Relaxed structures: MgSe0.8125Te0.1875/Zn0.625Mg0.375Se on InP(001)

Each layer is strained to the substrate's lattice, and an alloy is one quasirandom cell.

A superlattice of the two layers (Mg31Se44Te4Zn17), relaxed in r2SCAN:
96
Lattice="8.3226 0 0 0 8.3226 0 0 0 35.4052" pbc="T T T"
Mg 4.165 0.004 0.819
Mg 8.313 0.027 0.818
Mg 8.314 4.139 0.79
Mg 4.165 4.162 0.812
Se 2.072 0.033 2.314
Se 6.244 0.033 2.328
Se 2.068 4.132 2.301
Se 6.25 4.132 2.315
Mg 1.986 6.24 3.758
Mg 6.334 6.24 3.768
Mg 2.092 2.085 3.876
Mg 6.228 2.086 3.885
Se 0.001 2.082 5.372
Se 4.158 2.082 5.427
Se 0.002 6.242 5.37
Te 4.157 6.241 5.42
Mg 0.001 0.002 6.88
Mg 0.001 4.16 6.881
Mg 4.161 0.104 7.061
Mg 4.161 4.057 7.062
Se 2.019 0.013 8.479
Se 6.305 0.013 8.478
Se 2.018 4.147 8.479
Se 6.305 4.147 8.477
Mg 1.962 2.081 9.999
Mg 6.364 2.081 9.998
Mg 1.974 6.24 9.981
Mg 6.352 6.24 9.98
Se 0.002 2.084 11.627
Te 4.163 2.079 11.636
Se 0.002 6.234 11.624
Te 4.163 6.238 11.635
Mg 0.004 0.009 13.132
Mg 0.004 4.148 13.152
Mg 4.164 4.16 13.412
Mg 4.163 8.319 13.408
Se 1.995 0.022 14.774
Se 6.334 0.022 14.77
Se 2.004 4.133 14.794
Se 6.325 4.133 14.79
Mg 1.933 6.248 16.244
Mg 6.399 6.248 16.238
Mg 2.043 2.067 16.342
Mg 6.287 2.066 16.336
Se 4.168 2.031 17.803
Te 4.169 6.271 17.81
Se 0 2.09 17.904
Se 0.001 6.242 17.925
Zn 0.003 0.019 19.279
Zn 4.174 0.077 19.313
Zn 0.002 4.153 19.297
Mg 4.173 4.034 19.386
Se 2.075 0.026 20.658
Se 6.261 0.023 20.678
Se 1.998 4.146 20.742
Se 6.336 4.148 20.764
Zn 2.059 6.274 22.029
Zn 2.044 2.055 22.079
Zn 6.291 2.054 22.097
Zn 6.27 6.275 22.064
Se 4.154 2.082 23.39
Se 4.149 6.243 23.373
Se 0.02 6.308 23.447
Se 0.019 2.013 23.493
Mg 0.025 4.172 24.904
Mg 4.134 4.167 24.886
Zn 0.028 8.307 24.896
Mg 4.135 8.32 24.874
Se 6.238 4.164 26.337
Se 6.3 8.318 26.263
Se 2.08 4.164 26.446
Se 2.017 8.319 26.375
Zn 2.051 2.054 27.791
Mg 6.27 2.054 27.774
Zn 2.051 6.268 27.796
Mg 6.269 6.268 27.78
Se 4.105 2.013 29.168
Se 4.105 6.309 29.168
Se 0.058 2.082 29.256
Se 0.058 6.246 29.258
Zn 0.031 0.003 30.621
Zn 0.03 4.165 30.629
Mg 4.125 4.163 30.578
Zn 4.129 8.321 30.587
Se 6.233 0 31.94
Se 2.088 0 32.001
Se 6.285 4.168 31.985
Se 2.032 4.169 32.051
Zn 6.235 2.069 33.323
Zn 6.248 6.261 33.335
Zn 2.078 2.07 33.368
Zn 2.065 6.262 33.382
Se 4.169 2.08 34.706
Se 8.306 2.067 34.693
Se 4.169 6.248 34.713
Se 8.306 6.26 34.737
